Relaxed crystal structures

KNO3 (R3m), relaxed in r2SCAN:
{"group": "R3m", "cell": {"a": 5.449, "c": 9.009}, "sites": [["K", "3a", 0, 0, 0], ["N", "3a", 0, 0, 0.4397], ["O", "9b", 0.1329, 0.8671, 0.4384]]}

PbZrO3 (R3m), relaxed in LDA:
{"group": "R3m", "cell": {"a": 5.822, "c": 7.229}, "sites": [["Pb", "3a", 0, 0, 0], ["Zr", "3a", 0, 0, 0.5504], ["O", "9b", 0.176, 0.824, 0.4187]]}
